Relaxed structures from a DFT study of these cases:
- GeH4 adsorbed on dried amorphous SiO2, with strained, exposed Si and 1.4 free OH per nm²
- the reaction GeH4 → GeH3* + H* (opening one of the surface's Si-O bonds) on dried amorphous SiO2, with strained, exposed Si and 1.4 free OH per nm²
- the reaction GeH4 → GeH3* + H* (with the H going to the surface's O, opening one of the surface's Si-O bonds) on dried amorphous SiO2, with strained, exposed Si and 1.4 free OH per nm²
- the reaction O-H* + GeH4 → O-GeH3* + H2 on dried amorphous SiO2, with strained, exposed Si and 1.4 free OH per nm²

They can include metastable forms and reference structures, such as a clean host or a free molecule. Learned potentials proposed many of the starting structures, and made any amorphous part.

A slab (GeH12O58Si29), relaxed in r2SCAN+rVV10 with the first 34 atoms held:
100
Lattice="12.0481 0 0 -0.1842 12.0409 0 0 0 27.5" pbc="T T F"
H 6.495 8.504 6
H 1.397 2.37 6.221
H 5.891 4.253 6.189
H 11.44 11.547 6.236
O 0.269 11.59 6.618
O 0.771 2.226 6.933
O 8.161 3.645 7.092
H 10.634 4.226 7.212
Si 6.606 3.958 7.436
Si 6.571 8.685 7.449
Si 0.771 0.764 7.654
O 7.192 10.182 7.744
H 2.94 4.14 7.884
Si 9.444 3.98 8.027
O 5.941 2.668 8.148
O 7.549 7.546 8.092
O 5.076 8.57 8.086
O 2.237 0.405 8.21
O 6.488 5.182 8.481
O 9.145 0.083 8.704
O 11.695 0.874 8.784
O 9.067 5.368 8.81
O 3.884 10.753 8.875
O 9.703 2.679 8.951
Si 7.654 6.183 8.968
Si 7.948 10.878 9
Si 3.326 0.06 9.346
Si 10.2 1.178 9.301
Si 4.285 9.267 9.312
O 8.806 9.659 9.647
O 2.968 8.441 9.835
O 6.863 11.426 10.101
O 5.329 9.28 10.562
O 2.308 11.819 10.685
Si 2.98 4.296 9.355
O 3.074 5.888 9.521
Si 5.341 2.506 9.636
O 4.485 1.142 9.652
O 4.335 3.697 10.006
O 1.746 3.646 10.207
O 6.593 2.645 10.65
O 7.39 6.406 10.55
Si 2.863 7.041 10.605
O 10.468 1.078 10.869
O 1.405 6.793 11.271
Si 9.111 9.529 11.276
O 9.174 3.246 11.536
O 4.097 7.123 11.668
O 10.526 10.169 11.726
Si 7.071 11.624 11.681
Si 7.739 2.517 11.757
Si 1.373 3.326 11.766
O 9.014 7.998 11.784
O 8.12 0.938 11.855
Si 10.459 2.299 11.921
O 11.814 3.16 11.883
Si 7.739 7.009 12.01
Si 5.05 8.421 11.956
O 7.954 10.338 12.084
Si 2.032 0.296 12.161
O 2.097 1.936 12.226
O 6.456 7.871 12.527
O 0.314 11.918 12.497
O 5.793 11.929 12.642
O 1.785 4.632 12.68
Si 1.205 6.172 12.762
O 4.317 9.39 13.013
Si 11.338 10.764 13.008
O 8.072 5.894 13.137
O 7.234 2.969 13.195
O 10.211 1.6 13.337
O 2.827 11.64 13.254
O 11.742 6.115 13.352
O 0.221 9.563 13.564
O 1.939 7.321 13.674
H 4.813 4.352 13.901
Si 3.61 10.438 14.024
O 10.256 11.332 14.14
Si 9.33 0.523 14.227
Si 6.261 0.082 14.276
O 7.694 11.713 14.314
Si 1.2 8.584 14.418
Si 7.54 2.649 14.759
Si 8.254 5.69 14.757
Si 11.402 6.357 14.95
O 2.471 9.563 14.869
O 4.857 11.172 14.863
O 6.258 1.577 14.986
H 3.072 3.056 15.109
O 9.789 6.166 15.102
Ge 4.025 4.238 15.2
O 8.821 1.738 15.252
O 7.876 4.167 15.277
H 3.246 5.519 15.439
H 7.197 7.553 15.417
O 0.092 7.785 15.366
O 7.208 6.608 15.58
O 0.091 5.256 15.884
H 11.707 4.408 16.002
H 4.995 4.014 16.353

A slab (GeH12O58Si29), relaxed in r2SCAN+rVV10 with the first 34 atoms held:
100
Lattice="12.0481 0 0 -0.1842 12.0409 0 0 0 27.5" pbc="T T F"
H 6.495 8.504 6
H 1.397 2.37 6.221
H 5.891 4.253 6.189
H 11.44 11.547 6.236
O 0.269 11.59 6.618
O 0.771 2.226 6.933
O 8.161 3.645 7.092
H 10.634 4.226 7.212
Si 6.606 3.958 7.436
Si 6.571 8.685 7.449
Si 0.771 0.764 7.654
O 7.192 10.182 7.744
H 2.94 4.14 7.884
Si 9.444 3.98 8.027
O 5.941 2.668 8.148
O 7.549 7.546 8.092
O 5.076 8.57 8.086
O 2.237 0.405 8.21
O 6.488 5.182 8.481
O 9.145 0.083 8.704
O 11.695 0.874 8.784
O 9.067 5.368 8.81
O 3.884 10.753 8.875
O 9.703 2.679 8.951
Si 7.654 6.183 8.968
Si 7.948 10.878 9
Si 3.326 0.06 9.346
Si 10.2 1.178 9.301
Si 4.285 9.267 9.312
O 8.806 9.659 9.647
O 2.968 8.441 9.835
O 6.863 11.426 10.101
O 5.329 9.28 10.562
O 2.308 11.819 10.685
Si 2.982 4.296 9.355
O 3.075 5.888 9.522
Si 5.342 2.504 9.634
O 4.485 1.141 9.651
O 4.337 3.697 10.007
O 1.746 3.647 10.203
O 6.6 2.633 10.641
O 7.39 6.406 10.551
Si 2.865 7.041 10.606
O 10.459 1.074 10.87
O 1.409 6.793 11.278
Si 9.114 9.527 11.275
O 9.172 3.241 11.549
O 4.099 7.123 11.667
O 10.531 10.163 11.721
Si 7.069 11.621 11.683
Si 7.734 2.517 11.76
Si 1.374 3.324 11.762
O 9.015 7.996 11.784
O 8.114 0.937 11.88
Si 10.461 2.295 11.924
O 11.815 3.156 11.877
Si 7.738 7.01 12.01
Si 5.05 8.422 11.956
O 7.96 10.34 12.085
Si 2.028 0.293 12.16
O 2.099 1.932 12.213
O 6.457 7.876 12.525
O 0.311 11.914 12.495
O 5.789 11.917 12.642
O 1.788 4.625 12.678
Si 1.209 6.164 12.766
O 4.312 9.389 13.013
Si 11.335 10.759 13.008
O 8.066 5.896 13.139
O 7.203 2.987 13.185
O 10.23 1.591 13.34
O 2.822 11.638 13.255
O 11.744 6.106 13.351
O 0.219 9.557 13.565
O 1.941 7.308 13.687
Si 3.604 10.434 14.025
O 10.24 11.322 14.13
Si 9.322 0.521 14.217
Si 6.254 0.077 14.277
O 7.686 11.707 14.325
Si 1.196 8.576 14.421
Si 7.519 2.655 14.745
Si 8.248 5.691 14.759
H 1.66 2.44 14.897
Si 11.402 6.343 14.948
O 2.466 9.558 14.869
O 4.848 11.171 14.866
O 6.243 1.578 14.975
O 9.791 6.143 15.1
O 8.806 1.751 15.224
O 7.835 4.173 15.276
O 0.085 7.776 15.365
H 7.259 7.577 15.451
H 0.884 0.195 15.645
O 7.226 6.629 15.589
O 0.093 5.244 15.884
Ge 0.996 1.665 16.021
H 11.714 4.389 15.986
H 11.634 2.211 16.239
H 1.793 1.81 17.306

A slab (GeH12O58Si29), relaxed in r2SCAN+rVV10 with the first 34 atoms held:
100
Lattice="12.0481 0 0 -0.1842 12.0409 0 0 0 27.5" pbc="T T F"
H 6.495 8.504 6
H 1.397 2.37 6.221
H 5.891 4.253 6.189
H 11.44 11.547 6.236
O 0.269 11.59 6.618
O 0.771 2.226 6.933
O 8.161 3.645 7.092
H 10.634 4.226 7.212
Si 6.606 3.958 7.436
Si 6.571 8.685 7.449
Si 0.771 0.764 7.654
O 7.192 10.182 7.744
H 2.94 4.14 7.884
Si 9.444 3.98 8.027
O 5.941 2.668 8.148
O 7.549 7.546 8.092
O 5.076 8.57 8.086
O 2.237 0.405 8.21
O 6.488 5.182 8.481
O 9.145 0.083 8.704
O 11.695 0.874 8.784
O 9.067 5.368 8.81
O 3.884 10.753 8.875
O 9.703 2.679 8.951
Si 7.654 6.183 8.968
Si 7.948 10.878 9
Si 3.326 0.06 9.346
Si 10.2 1.178 9.301
Si 4.285 9.267 9.312
O 8.806 9.659 9.647
O 2.968 8.441 9.835
O 6.863 11.426 10.101
O 5.329 9.28 10.562
O 2.308 11.819 10.685
Si 2.984 4.293 9.356
O 3.072 5.886 9.523
Si 5.343 2.503 9.634
O 4.483 1.142 9.652
O 4.342 3.699 10.007
O 1.753 3.636 10.206
O 6.603 2.626 10.637
O 7.39 6.405 10.551
Si 2.864 7.04 10.605
O 10.455 1.071 10.871
O 1.408 6.793 11.277
Si 9.116 9.524 11.273
O 9.172 3.239 11.552
O 4.1 7.121 11.665
O 10.539 10.153 11.707
Si 7.071 11.619 11.684
Si 7.733 2.518 11.762
Si 1.374 3.32 11.764
O 9.015 7.994 11.783
O 8.112 0.937 11.892
Si 10.461 2.291 11.926
O 11.814 3.153 11.87
Si 7.737 7.009 12.01
Si 5.049 8.421 11.956
O 7.967 10.341 12.084
Si 2.031 0.291 12.162
O 2.094 1.93 12.232
O 6.457 7.877 12.524
O 0.314 11.906 12.492
O 5.79 11.908 12.644
O 1.784 4.624 12.677
Si 1.207 6.163 12.764
O 4.309 9.384 13.012
Si 11.336 10.752 12.996
O 8.064 5.897 13.141
O 7.195 2.996 13.18
O 10.234 1.59 13.343
O 11.74 6.106 13.348
O 2.823 11.634 13.256
O 0.213 9.55 13.566
O 1.939 7.306 13.685
Si 3.604 10.431 14.026
O 10.236 11.318 14.107
Si 9.319 0.521 14.216
Si 6.254 0.072 14.278
O 7.686 11.703 14.331
Si 1.194 8.573 14.421
Si 7.51 2.658 14.739
Si 8.245 5.692 14.761
Si 11.401 6.338 14.945
O 2.463 9.556 14.869
O 4.85 11.163 14.867
O 6.24 1.576 14.968
O 9.79 6.137 15.102
O 8.8 1.759 15.213
O 7.824 4.176 15.275
O 0.087 7.768 15.366
H 7.289 7.586 15.475
O 7.229 6.636 15.591
O 0.096 5.241 15.879
H 11.715 4.391 15.996
H 9.643 9.273 16.357
H 11.78 10.526 16.648
H 9.606 11.67 16.983
Ge 10.357 10.35 17.154
H 10.374 9.98 18.629

A slab (GeH12O58Si29), relaxed in r2SCAN+rVV10 with the first 34 atoms held:
100
Lattice="12.0481 0 0 -0.1842 12.0409 0 0 0 27.5" pbc="T T F"
H 6.495 8.504 6
H 1.397 2.37 6.221
H 5.891 4.253 6.189
H 11.44 11.547 6.236
O 0.269 11.59 6.618
O 0.771 2.226 6.933
O 8.161 3.645 7.092
H 10.634 4.226 7.212
Si 6.606 3.958 7.436
Si 6.571 8.685 7.449
Si 0.771 0.764 7.654
O 7.192 10.182 7.744
H 2.94 4.14 7.884
Si 9.444 3.98 8.027
O 5.941 2.668 8.148
O 7.549 7.546 8.092
O 5.076 8.57 8.086
O 2.237 0.405 8.21
O 6.488 5.182 8.481
O 9.145 0.083 8.704
O 11.695 0.874 8.784
O 9.067 5.368 8.81
O 3.884 10.753 8.875
O 9.703 2.679 8.951
Si 7.654 6.183 8.968
Si 7.948 10.878 9
Si 3.326 0.06 9.346
Si 10.2 1.178 9.301
Si 4.285 9.267 9.312
O 8.806 9.659 9.647
O 2.968 8.441 9.835
O 6.863 11.426 10.101
O 5.329 9.28 10.562
O 2.308 11.819 10.685
Si 2.979 4.296 9.354
O 3.076 5.888 9.518
Si 5.34 2.506 9.635
O 4.484 1.142 9.652
O 4.332 3.696 10.007
O 1.743 3.648 10.205
O 7.398 6.4 10.554
Si 2.863 7.04 10.601
O 6.589 2.651 10.652
O 10.471 1.081 10.869
O 1.402 6.79 11.262
Si 9.108 9.526 11.278
O 9.172 3.25 11.534
O 4.091 7.122 11.669
O 10.523 10.169 11.728
Si 7.072 11.624 11.68
O 8.122 0.938 11.842
Si 7.74 2.516 11.753
Si 1.371 3.327 11.763
O 9.013 7.996 11.787
Si 10.457 2.303 11.919
O 11.812 3.164 11.885
Si 7.738 7.007 12.018
Si 5.048 8.42 11.954
O 7.952 10.338 12.084
Si 2.031 0.297 12.161
O 2.096 1.939 12.226
O 6.448 7.862 12.519
O 0.313 11.919 12.494
O 5.795 11.933 12.641
O 1.785 4.634 12.678
Si 1.204 6.175 12.753
O 4.311 9.393 13.006
Si 11.337 10.766 13.008
O 7.238 2.96 13.196
O 8.065 5.892 13.151
O 10.206 1.606 13.336
O 11.744 6.12 13.346
O 2.825 11.644 13.256
O 0.223 9.565 13.562
H 4.687 4.146 13.728
O 1.941 7.325 13.664
Si 3.612 10.44 14.021
O 10.263 11.339 14.143
Si 9.335 0.525 14.23
Si 6.264 0.079 14.275
O 7.699 11.723 14.306
Si 1.203 8.588 14.413
Si 7.544 2.642 14.759
Si 8.275 5.694 14.768
Si 11.417 6.354 14.946
O 2.474 9.563 14.867
O 4.856 11.175 14.861
O 6.259 1.575 14.991
Ge 4.002 4.23 15.083
O 9.812 6.138 15.107
H 3.295 5.567 15.223
O 8.827 1.74 15.26
H 3.022 3.085 15.256
O 7.857 4.167 15.278
O 0.103 7.783 15.364
O 7.355 6.728 15.605
O 0.127 5.254 15.869
H 6.476 6.445 15.861
H 11.746 4.404 15.984
H 5.07 4.142 16.174

A slab (GeH12O58Si29), relaxed in r2SCAN+rVV10 with the first 34 atoms held:
100
Lattice="12.0481 0 0 -0.1842 12.0409 0 0 0 27.5" pbc="T T F"
H 6.495 8.504 6
H 1.397 2.37 6.221
H 5.891 4.253 6.189
H 11.44 11.547 6.236
O 0.269 11.59 6.618
O 0.771 2.226 6.933
O 8.161 3.645 7.092
H 10.634 4.226 7.212
Si 6.606 3.958 7.436
Si 6.571 8.685 7.449
Si 0.771 0.764 7.654
O 7.192 10.182 7.744
H 2.94 4.14 7.884
Si 9.444 3.98 8.027
O 5.941 2.668 8.148
O 7.549 7.546 8.092
O 5.076 8.57 8.086
O 2.237 0.405 8.21
O 6.488 5.182 8.481
O 9.145 0.083 8.704
O 11.695 0.874 8.784
O 9.067 5.368 8.81
O 3.884 10.753 8.875
O 9.703 2.679 8.951
Si 7.654 6.183 8.968
Si 7.948 10.878 9
Si 3.326 0.06 9.346
Si 10.2 1.178 9.301
Si 4.285 9.267 9.312
O 8.806 9.659 9.647
O 2.968 8.441 9.835
O 6.863 11.426 10.101
O 5.329 9.28 10.562
O 2.308 11.819 10.685
Si 2.983 4.294 9.356
O 3.071 5.886 9.523
Si 5.342 2.504 9.634
O 4.484 1.142 9.652
O 4.34 3.699 10.007
O 1.751 3.638 10.206
O 6.601 2.632 10.639
O 7.39 6.405 10.551
Si 2.864 7.04 10.605
O 10.457 1.072 10.87
O 1.408 6.794 11.278
Si 9.116 9.525 11.273
O 9.172 3.24 11.55
O 4.099 7.121 11.665
O 10.538 10.155 11.71
Si 7.072 11.62 11.683
Si 7.733 2.518 11.761
Si 1.373 3.32 11.765
O 9.016 7.995 11.783
O 8.112 0.938 11.883
Si 10.46 2.292 11.926
O 11.814 3.154 11.873
Si 7.738 7.009 12.011
Si 5.05 8.42 11.955
O 7.966 10.342 12.084
Si 2.031 0.291 12.163
O 2.094 1.931 12.231
O 6.458 7.877 12.524
O 0.315 11.907 12.493
O 5.791 11.911 12.644
O 1.784 4.625 12.678
Si 1.207 6.163 12.765
O 4.31 9.384 13.013
Si 11.338 10.752 12.997
O 8.066 5.898 13.142
O 7.2 2.992 13.183
O 10.229 1.591 13.342
O 11.741 6.108 13.348
O 2.824 11.634 13.256
O 0.215 9.55 13.566
O 1.94 7.306 13.686
Si 3.606 10.431 14.026
O 10.241 11.319 14.112
Si 9.322 0.52 14.221
Si 6.256 0.073 14.279
O 7.688 11.705 14.329
Si 1.196 8.574 14.421
Si 7.515 2.656 14.742
Si 8.246 5.693 14.762
Si 11.402 6.34 14.946
O 2.465 9.556 14.87
O 4.852 11.164 14.866
O 6.243 1.576 14.972
O 9.791 6.14 15.103
O 8.804 1.757 15.221
O 7.829 4.175 15.276
O 0.088 7.77 15.367
H 7.277 7.583 15.47
O 7.228 6.633 15.592
O 0.098 5.242 15.878
H 11.718 4.392 15.995
H 9.655 9.232 16.319
H 11.765 10.525 16.643
H 9.568 11.622 16.981
Ge 10.342 10.313 17.135
H 10.356 9.926 18.606

A slab (GeH12O58Si29), relaxed in r2SCAN+rVV10 with the first 34 atoms held:
100
Lattice="12.0481 0 0 -0.1842 12.0409 0 0 0 27.5" pbc="T T F"
H 6.495 8.504 6
H 1.397 2.37 6.221
H 5.891 4.253 6.189
H 11.44 11.547 6.236
O 0.269 11.59 6.618
O 0.771 2.226 6.933
O 8.161 3.645 7.092
H 10.634 4.226 7.212
Si 6.606 3.958 7.436
Si 6.571 8.685 7.449
Si 0.771 0.764 7.654
O 7.192 10.182 7.744
H 2.94 4.14 7.884
Si 9.444 3.98 8.027
O 5.941 2.668 8.148
O 7.549 7.546 8.092
O 5.076 8.57 8.086
O 2.237 0.405 8.21
O 6.488 5.182 8.481
O 9.145 0.083 8.704
O 11.695 0.874 8.784
O 9.067 5.368 8.81
O 3.884 10.753 8.875
O 9.703 2.679 8.951
Si 7.654 6.183 8.968
Si 7.948 10.878 9
Si 3.326 0.06 9.346
Si 10.2 1.178 9.301
Si 4.285 9.267 9.312
O 8.806 9.659 9.647
O 2.968 8.441 9.835
O 6.863 11.426 10.101
O 5.329 9.28 10.562
O 2.308 11.819 10.685
Si 2.978 4.296 9.356
O 3.073 5.888 9.523
Si 5.34 2.506 9.635
O 4.485 1.142 9.652
O 4.334 3.697 10.006
O 1.744 3.647 10.208
O 6.593 2.646 10.647
O 7.393 6.405 10.552
Si 2.865 7.041 10.607
O 10.465 1.077 10.869
O 1.411 6.794 11.281
Si 9.112 9.53 11.277
O 9.171 3.247 11.541
O 4.099 7.125 11.669
O 10.527 10.17 11.728
Si 7.07 11.625 11.682
Si 7.735 2.52 11.758
Si 1.372 3.324 11.767
O 9.016 7.999 11.785
O 8.114 0.941 11.859
Si 10.458 2.299 11.921
O 11.813 3.159 11.882
Si 7.741 7.01 12.011
Si 5.052 8.422 11.957
O 7.957 10.341 12.085
Si 2.03 0.294 12.16
O 2.098 1.933 12.222
O 6.459 7.875 12.525
O 0.314 11.916 12.499
O 5.793 11.926 12.644
O 1.787 4.626 12.684
Si 1.21 6.166 12.768
O 4.318 9.391 13.015
Si 11.338 10.763 13.013
O 8.071 5.898 13.142
O 7.218 2.976 13.192
O 2.829 11.639 13.25
O 10.209 1.596 13.335
O 11.743 6.113 13.351
O 0.223 9.558 13.563
O 1.943 7.309 13.69
Si 3.609 10.438 14.025
O 10.256 11.333 14.143
Si 9.33 0.524 14.228
Si 6.259 0.082 14.279
O 7.693 11.715 14.32
Si 1.199 8.58 14.421
Si 7.533 2.651 14.754
Si 8.255 5.691 14.762
Si 11.408 6.35 14.949
O 2.47 9.562 14.868
O 4.854 11.174 14.866
O 6.253 1.579 14.987
H 0.577 2.303 14.976
H 3.043 2.616 15.112
O 9.798 6.144 15.105
O 8.817 1.747 15.245
O 7.847 4.171 15.279
O 0.086 7.784 15.366
H 7.261 7.573 15.459
O 7.231 6.624 15.594
Ge 1.827 2.042 15.816
O 0.111 5.257 15.882
H 1.977 0.536 15.984
H 11.758 4.39 15.97
H 1.646 2.688 17.18

A slab (GeH12O58Si29), relaxed in r2SCAN+rVV10 with the first 34 atoms held:
100
Lattice="12.0481 0 0 -0.1842 12.0409 0 0 0 27.5" pbc="T T F"
H 6.495 8.504 6
H 1.397 2.37 6.221
H 5.891 4.253 6.189
H 11.44 11.547 6.236
O 0.269 11.59 6.618
O 0.771 2.226 6.933
O 8.161 3.645 7.092
H 10.634 4.226 7.212
Si 6.606 3.958 7.436
Si 6.571 8.685 7.449
Si 0.771 0.764 7.654
O 7.192 10.182 7.744
H 2.94 4.14 7.884
Si 9.444 3.98 8.027
O 5.941 2.668 8.148
O 7.549 7.546 8.092
O 5.076 8.57 8.086
O 2.237 0.405 8.21
O 6.488 5.182 8.481
O 9.145 0.083 8.704
O 11.695 0.874 8.784
O 9.067 5.368 8.81
O 3.884 10.753 8.875
O 9.703 2.679 8.951
Si 7.654 6.183 8.968
Si 7.948 10.878 9.001
Si 3.326 0.06 9.347
Si 10.2 1.178 9.301
Si 4.285 9.267 9.312
O 8.806 9.659 9.647
O 2.968 8.441 9.835
O 6.863 11.426 10.101
O 5.329 9.28 10.562
O 2.308 11.819 10.685
Si 2.93 4.265 9.379
Si 5.34 2.514 9.627
O 3.025 5.859 9.57
O 4.499 1.134 9.662
O 4.295 3.669 10.018
O 1.69 3.591 10.233
O 6.669 2.735 10.522
O 7.401 6.458 10.538
Si 2.881 7.043 10.636
O 10.359 0.992 10.883
Si 9.237 9.569 11.227
O 1.473 6.776 11.392
O 10.778 10.003 11.428
O 4.14 7.137 11.67
Si 7.143 11.66 11.685
Si 7.682 2.643 11.756
Si 1.327 3.212 11.793
O 9.221 3.181 11.779
O 9.053 8.064 11.784
O 7.962 1.07 11.945
O 11.801 2.897 12.02
Si 7.759 7.104 11.97
Si 5.067 8.45 11.961
Si 10.406 2.071 12.085
O 8.237 10.534 12.081
Si 2.083 0.26 12.171
O 2.146 1.884 12.252
O 6.507 7.988 12.502
O 0.388 11.791 12.452
O 1.737 4.506 12.71
Si 11.707 10.369 12.703
O 5.864 11.771 12.689
Si 1.251 6.055 12.831
O 0.803 9.232 12.933
O 6.941 3.317 13.001
O 4.338 9.386 13.044
O 8.066 5.995 13.092
O 2.881 11.638 13.269
O 10.192 1.201 13.448
O 11.756 6.076 13.357
O 2.062 7.04 13.872
Si 3.654 10.447 14.049
O 10.774 10.442 14.04
Si 6.22 0.171 14.287
Si 1.385 8.478 14.259
Si 7.197 3.005 14.566
H 10.879 9.695 14.645
O 7.64 11.915 14.582
Si 9.193 0.835 14.71
Si 8.137 5.924 14.716
O 6.072 1.76 14.769
Si 11.338 6.496 14.888
O 2.518 9.522 14.863
O 4.846 11.236 14.91
O 8.585 2.323 15.022
O 9.727 6.267 15.061
O -0.002 8.012 15.093
O 7.417 4.514 15.192
O 7.242 7.036 15.474
H 7.541 7.947 15.465
O 0.036 5.588 16.003
H 11.948 0.303 16.306
H 11.647 4.786 16.291
Ge 10.46 0.076 16.536
H 10.041 10.637 16.813
H 10.044 0.848 17.788

A slab (H8O58Si29), relaxed in r2SCAN+rVV10 with the first 34 atoms held:
95
Lattice="12.0481 0 0 -0.1842 12.0409 0 0 0 27.5" pbc="T T F"
H 6.495 8.504 6
H 1.397 2.37 6.221
H 5.891 4.253 6.189
H 11.44 11.547 6.236
O 0.269 11.59 6.618
O 0.771 2.226 6.933
O 8.161 3.645 7.092
H 10.634 4.226 7.212
Si 6.606 3.958 7.436
Si 6.571 8.685 7.449
Si 0.771 0.764 7.654
O 7.192 10.182 7.744
H 2.94 4.14 7.884
Si 9.444 3.98 8.027
O 5.941 2.668 8.148
O 7.549 7.546 8.092
O 5.076 8.57 8.086
O 2.237 0.405 8.21
O 6.488 5.182 8.481
O 9.145 0.083 8.704
O 11.695 0.874 8.784
O 9.067 5.368 8.81
O 3.884 10.753 8.875
O 9.703 2.679 8.951
Si 7.654 6.183 8.968
Si 7.948 10.878 9
Si 3.326 0.06 9.346
Si 10.2 1.178 9.301
Si 4.285 9.267 9.312
O 8.806 9.659 9.647
O 2.968 8.441 9.835
O 6.863 11.426 10.101
O 5.329 9.28 10.562
O 2.308 11.819 10.685
Si 2.981 4.294 9.355
O 3.07 5.887 9.523
Si 5.342 2.505 9.634
O 4.484 1.142 9.652
O 4.338 3.698 10.006
O 1.749 3.639 10.206
O 6.597 2.636 10.644
O 7.393 6.403 10.552
Si 2.864 7.041 10.606
O 10.462 1.075 10.87
O 1.409 6.796 11.28
Si 9.112 9.526 11.276
O 9.172 3.243 11.545
O 4.099 7.122 11.666
O 10.528 10.164 11.723
Si 7.07 11.622 11.682
Si 7.736 2.517 11.759
Si 1.374 3.322 11.765
O 9.015 7.996 11.784
O 8.117 0.936 11.87
Si 10.461 2.297 11.922
O 11.814 3.158 11.877
Si 7.739 7.008 12.012
Si 5.051 8.42 11.956
O 7.957 10.339 12.085
Si 2.03 0.293 12.162
O 2.095 1.932 12.229
O 6.457 7.873 12.524
O 0.313 11.912 12.496
O 5.792 11.922 12.643
O 1.788 4.626 12.679
Si 1.21 6.165 12.766
O 4.314 9.388 13.011
Si 11.338 10.758 13.008
O 8.068 5.896 13.144
O 7.213 2.978 13.188
O 10.223 1.593 13.337
O 2.825 11.636 13.255
O 11.745 6.109 13.352
O 0.222 9.555 13.562
O 1.944 7.308 13.687
Si 3.608 10.434 14.024
O 10.251 11.326 14.136
Si 9.327 0.521 14.219
Si 6.258 0.078 14.277
O 7.692 11.709 14.321
Si 1.2 8.577 14.42
Si 7.528 2.65 14.749
Si 8.254 5.69 14.763
Si 11.407 6.348 14.95
O 2.469 9.559 14.869
O 4.854 11.169 14.864
O 6.252 1.576 14.981
O 9.797 6.145 15.104
O 8.816 1.746 15.234
O 7.843 4.17 15.276
O 0.088 7.781 15.366
H 7.326 7.577 15.527
O 7.235 6.626 15.598
O 0.104 5.253 15.886
H 11.727 4.402 16.003

A slab (GeH10O58Si29), relaxed in r2SCAN+rVV10 with the first 34 atoms held:
98
Lattice="12.0481 0 0 -0.1842 12.0409 0 0 0 27.5" pbc="T T F"
H 6.495 8.504 6
H 1.397 2.37 6.221
H 5.891 4.253 6.189
H 11.44 11.547 6.236
O 0.269 11.59 6.618
O 0.771 2.226 6.933
O 8.161 3.645 7.092
H 10.634 4.226 7.212
Si 6.606 3.958 7.436
Si 6.571 8.685 7.449
Si 0.771 0.764 7.654
O 7.192 10.182 7.744
H 2.94 4.14 7.884
Si 9.444 3.98 8.027
O 5.941 2.668 8.148
O 7.549 7.546 8.092
O 5.076 8.57 8.086
O 2.237 0.405 8.21
O 6.488 5.182 8.481
O 9.145 0.083 8.704
O 11.695 0.874 8.784
O 9.067 5.368 8.81
O 3.884 10.753 8.875
O 9.703 2.679 8.951
Si 7.654 6.183 8.968
Si 7.948 10.878 9
Si 3.326 0.06 9.346
Si 10.2 1.178 9.301
Si 4.285 9.267 9.312
O 8.806 9.659 9.647
O 2.968 8.441 9.835
O 6.863 11.426 10.101
O 5.329 9.28 10.562
O 2.308 11.819 10.685
Si 3.067 4.284 9.359
O 3.155 5.878 9.516
O 4.479 1.133 9.641
Si 5.379 2.456 9.633
O 4.429 3.689 10.031
O 1.837 3.622 10.198
O 7.362 6.398 10.545
O 6.694 2.374 10.579
Si 2.873 7.028 10.588
O 10.387 1.058 10.876
O 1.402 6.749 11.211
Si 9.111 9.487 11.257
O 9.149 3.201 11.589
O 10.55 10.099 11.625
O 11.815 3.177 11.731
Si 1.382 3.318 11.734
O 4.085 7.119 11.672
Si 7.044 11.568 11.706
Si 7.724 2.481 11.793
O 8.998 7.962 11.763
Si 10.491 2.295 11.924
Si 7.707 6.998 12.007
Si 5.027 8.423 11.959
Si 1.981 0.28 12.148
O 7.961 10.307 12.077
O 8.148 0.875 12.178
O 2.053 1.919 12.235
O 0.26 11.893 12.427
O 6.438 7.882 12.521
O 5.733 11.877 12.603
O 1.758 4.62 12.663
Si 1.161 6.154 12.708
Si 11.26 10.758 12.935
O 4.263 9.38 13.005
O 6.997 3.078 13.066
O 8.021 5.878 13.125
O 11.687 6.086 13.269
O 2.741 11.608 13.251
O 10.353 1.621 13.351
O 1.859 7.328 13.615
O 0.118 9.586 13.595
Si 9.152 0.561 13.946
O 10.049 11.321 13.905
Si 3.522 10.407 14.017
Si 6.159 0.053 14.263
Si 1.103 8.565 14.39
O 7.56 11.657 14.388
H 8.597 8.851 14.519
Si 7.318 2.708 14.626
Si 8.185 5.687 14.751
O 6.084 1.598 14.863
O 8.638 1.823 14.921
Si 11.365 6.274 14.88
O 2.387 9.526 14.852
O 4.744 11.169 14.852
O 9.773 5.998 15.071
O 7.631 4.196 15.226
O 0.006 7.724 15.313
H 6.25 9.148 15.449
O 7.311 6.753 15.56
Ge 7.616 8.524 15.636
H 11.805 4.308 15.844
O 0.132 5.188 15.766
H 8.209 8.801 17.009
